Relaxed crystal structures

Na3Li2Ir3N3 (P-62m), relaxed in r2SCAN:
{"group": "P-62m", "cell": {"a": 7.436, "c": 3.673}, "sites": [["Na", "3f", 0.2579, 0, 0], ["Li", "2c", "1/3", "2/3", 0], ["Ir", "3g", 0.6071, 0, 0.5], ["N", "3f", 0.6069, 0, 0]]}

LiWIr2 (R3m), relaxed in r2SCAN:
{"group": "R3m", "cell": {"a": 2.759, "c": 26.398}, "sites": [["Ir", "3a", 0, 0, 0.0854], ["Ir", "3a", 0, 0, 0.9226], ["W", "3a", 0, 0, 0.3374], ["Li", "3a", 0, 0, 0.5043]]}

Li3Ir2Sn3 (R3m), relaxed in r2SCAN:
{"group": "R3m", "cell": {"a": 4.504, "c": 22.38}, "sites": [["Sn", "3a", 0, 0, 0], ["Ir", "3a", 0, 0, 0.1262], ["Li", "3a", 0, 0, 0.2541], ["Li", "3a", 0, 0, 0.3786], ["Sn", "3a", 0, 0, 0.5144], ["Ir", "3a", 0, 0, 0.6364], ["Sn", "3a", 0, 0, 0.757], ["Li", "3a", 0, 0, 0.8819]]}

Li3IrSn (R3m), relaxed in r2SCAN:
{"group": "R3m", "cell": {"a": 4.422, "c": 13.96}, "sites": [["Ir", "3a", 0, 0, 0], ["Li", "3a", 0, 0, 0.1874], ["Sn", "3a", 0, 0, 0.3803], ["Li", "3a", 0, 0, 0.5985], ["Li", "3a", 0, 0, 0.8003]]}

Li3IrGe (R3m), relaxed in r2SCAN:
{"group": "R3m", "cell": {"a": 4.169, "c": 13.806}, "sites": [["Ir", "3a", 0, 0, 0], ["Li", "3a", 0, 0, 0.1883], ["Ge", "3a", 0, 0, 0.37], ["Li", "3a", 0, 0, 0.5853], ["Li", "3a", 0, 0, 0.7839]]}

Li3IrSi (R3m), relaxed in r2SCAN:
{"group": "R3m", "cell": {"a": 4.057, "c": 14.023}, "sites": [["Ir", "3a", 0, 0, 0], ["Li", "3a", 0, 0, 0.1851], ["Si", "3a", 0, 0, 0.3623], ["Li", "3a", 0, 0, 0.5812], ["Li", "3a", 0, 0, 0.7792]]}

Li2MgIrSi (R3m), relaxed in r2SCAN:
{"group": "R3m", "cell": {"a": 4.19, "c": 13.857}, "sites": [["Ir", "3a", 0, 0, 0], ["Li", "3a", 0, 0, 0.1865], ["Si", "3a", 0, 0, 0.3533], ["Li", "3a", 0, 0, 0.5874], ["Mg", "3a", 0, 0, 0.782]]}

Li2MgIrGe (R3m), relaxed in r2SCAN:
{"group": "R3m", "cell": {"a": 4.295, "c": 13.685}, "sites": [["Ir", "3a", 0, 0, 0], ["Li", "3a", 0, 0, 0.1887], ["Ge", "3a", 0, 0, 0.3596], ["Li", "3a", 0, 0, 0.5887], ["Mg", "3a", 0, 0, 0.7871]]}

Li2MgIrGe (R3m), relaxed in PBE:
{"group": "R3m", "cell": {"a": 4.33, "c": 13.76}, "sites": [["Ir", "3a", 0, 0, 0], ["Li", "3a", 0, 0, 0.1892], ["Ge", "3a", 0, 0, 0.3607], ["Li", "3a", 0, 0, 0.5893], ["Mg", "3a", 0, 0, 0.7891]]}

Li2MgIrGe (R3m), relaxed in r2SCAN:
{"group": "R3m", "cell": {"a": 4.292, "c": 13.848}, "sites": [["Ir", "3a", 0, 0, 0], ["Li", "3a", 0, 0, 0.1855], ["Ge", "3a", 0, 0, 0.3708], ["Mg", "3a", 0, 0, 0.5939], ["Li", "3a", 0, 0, 0.7894]]}

Li2MgIrGe (R3m), relaxed in PBE:
{"group": "R3m", "cell": {"a": 4.324, "c": 13.936}, "sites": [["Ir", "3a", 0, 0, 0], ["Li", "3a", 0, 0, 0.1861], ["Ge", "3a", 0, 0, 0.3722], ["Mg", "3a", 0, 0, 0.593], ["Li", "3a", 0, 0, 0.7895]]}
